Relaxed crystal structures

Bi4(Te2O10)(IO3)2Cl2 (Cc), relaxed in r2SCAN:
{"group": "Cc", "cell": {"a": 22.033, "b": 5.304, "c": 15.173, "beta": 103.96}, "sites": [["Bi", "4a", 0, 0.1278, 0], ["Bi", "4a", 0.0346, 0.2072, 0.2636], ["Bi", "4a", 0.3006, 0.1913, 0.6576], ["Bi", "4a", 0.3334, 0.1282, 0.9161], ["Te", "4a", 0.398, 0.3206, 0.2927], ["Te", "4a", 0.4391, 0.1818, 0.1191], ["I", "4a", 0.143, 0.2499, 0.7206], ["I", "4a", 0.1738, 0.2961, 0.0235], ["Cl", "4a", 0.0603, 0.3857, 0.4479], ["Cl", "4a", 0.2773, 0.4285, 0.4584], ["O", "4a", 0.0105, 0.0973, 0.6475], ["O", "4a", 0.114, 0.0715, 0.8076], ["O", "4a", 0.1158, 0.1382, 0.071], ["O", "4a", 0.1335, 0.4434, 0.266], ["O", "4a", 0.1994, 0.4723, 0.6124], ["O", "4a", 0.2256, 0.1815, 0.7632], ["O", "4a", 0.2362, 0.0647, 0.0551], ["O", "4a", 0.3251, 0.1192, 0.2579], ["O", "4a", 0.3534, 0.3839, 0.8073], ["O", "4a", 0.364, -0.0014, 0.0751], ["O", "4a", 0.3924, 0.4471, 0.1689], ["O", "4a", 0.412, 0.1682, 0.41], ["O", "4a", 0.4216, 0.3251, 0.9996], ["O", "4a", 0.4462, 0.0558, 0.2429], ["O", "4a", 0.477, 0.4814, 0.3382], ["O", "4a", 0.4917, 0.091, 0.607]]}

BiAuF6 (C2/c), relaxed in r2SCAN:
{"group": "C2/c", "cell": {"a": 7.574, "b": 9.281, "c": 6.927, "beta": 98.59}, "sites": [["Bi", "4e", 0, 0.0906, 0.25], ["Au", "4b", 0, 0.5, 0], ["F", "8f", 0.11, 0.9176, 0.0945], ["F", "8f", 0.1108, 0.3217, 0.0971], ["F", "8f", 0.1747, 0.6073, 0.1783]]}

Bi2AlO2F5 (C2/m), relaxed in r2SCAN:
{"group": "C2/m", "cell": {"a": 11.87, "b": 3.699, "c": 6.839, "beta": 93.83}, "sites": [["Bi", "4i", 0.2099, 0.5, 0.2899], ["Al", "2a", 0, 0, 0], ["O", "4i", 0.2015, 0.5, 0.6082], ["F", "4i", 0.0483, 0, 0.2538], ["F", "4i", 0.1467, 0, 0.9462], ["F", "2b", 0, 0.5, 0]]}

BiThO2F3 (P21/m), relaxed in r2SCAN:
{"group": "P2_1/m", "cell": {"a": 6.036, "b": 3.787, "c": 10.052, "beta": 101.51}, "sites": [["Th", "2e", 0.2595, 0.25, 0.0995], ["Bi", "2e", 0.949, 0.75, 0.3255], ["O", "2e", 0.02, 0.75, 0.0995], ["O", "2e", 0.1277, 0.25, 0.2976], ["F", "2e", 0.351, 0.75, 0.9419], ["F", "2e", 0.4696, 0.75, 0.2125], ["F", "2e", 0.177, 0.75, 0.5232]]}

Bi3ThO4F5 (P21/m), relaxed in r2SCAN:
{"group": "P2_1/m", "cell": {"a": 6.223, "b": 3.775, "c": 17.362, "beta": 103.24}, "sites": [["Bi", "2e", 0.2434, 0.25, 0.0638], ["Bi", "2e", 0.8792, 0.75, 0.1574], ["Bi", "2e", 0.3432, 0.25, 0.2933], ["Th", "2e", 0.9766, 0.75, 0.3906], ["O", "2e", 0.0269, 0.75, 0.055], ["O", "2e", 0.0859, 0.25, 0.1682], ["O", "2e", 0.1341, 0.75, 0.2798], ["O", "2e", 0.2009, 0.25, 0.3966], ["F", "2e", 0.6818, 0.25, 0.0594], ["F", "2e", 0.433, 0.75, 0.1553], ["F", "2e", 0.8069, 0.25, 0.3003], ["F", "2e", 0.5907, 0.75, 0.3651], ["F", "2e", 0.1412, 0.75, 0.532]]}

Bi2ThSbO4F5 (P21/m), relaxed in r2SCAN:
{"group": "P2_1/m", "cell": {"a": 6.273, "b": 3.76, "c": 17.224, "beta": 101.43}, "sites": [["Bi", "2e", 0.2403, 0.25, 0.0642], ["Bi", "2e", 0.868, 0.75, 0.1581], ["Sb", "2e", 0.3091, 0.25, 0.2909], ["Th", "2e", 0.9536, 0.75, 0.3892], ["O", "2e", 0.0202, 0.75, 0.0563], ["O", "2e", 0.0814, 0.25, 0.1719], ["O", "2e", 0.136, 0.75, 0.2794], ["O", "2e", 0.1852, 0.25, 0.3902], ["F", "2e", 0.6857, 0.25, 0.0651], ["F", "2e", 0.4269, 0.75, 0.1425], ["F", "2e", 0.8096, 0.25, 0.2976], ["F", "2e", 0.5902, 0.75, 0.3698], ["F", "2e", 0.139, 0.75, 0.5285]]}

Bi3ThO4F5 (P4/n), relaxed in r2SCAN:
{"group": "P4/n", "origin": 2, "cell": {"a": 5.656, "c": 11.638}, "sites": [["Th", "2c", 0.25, 0.25, 0.0074], ["Bi", "4f", 0.25, 0.75, 0.2216], ["Bi", "2c", 0.25, 0.25, 0.4704], ["O", "8g", 0.5003, 0.5129, 0.1179], ["F", "2c", 0.25, 0.25, 0.2738], ["F", "8g", 0.5775, 0.4556, 0.3951]]}

Bi3ThO4F5 (P4), relaxed in r2SCAN:
{"group": "P4", "cell": {"a": 5.752, "c": 5.837}, "sites": [["Th", "1a", 0, 0, 0.212], ["Bi", "1b", 0.5, 0.5, 0.1233], ["Bi", "2c", 0, 0.5, 0.7632], ["O", "4d", 0.2245, 0.2524, -0.0231], ["F", "4d", 0.2751, 0.1833, 0.4513], ["F", "1b", 0.5, 0.5, 0.7338]]}
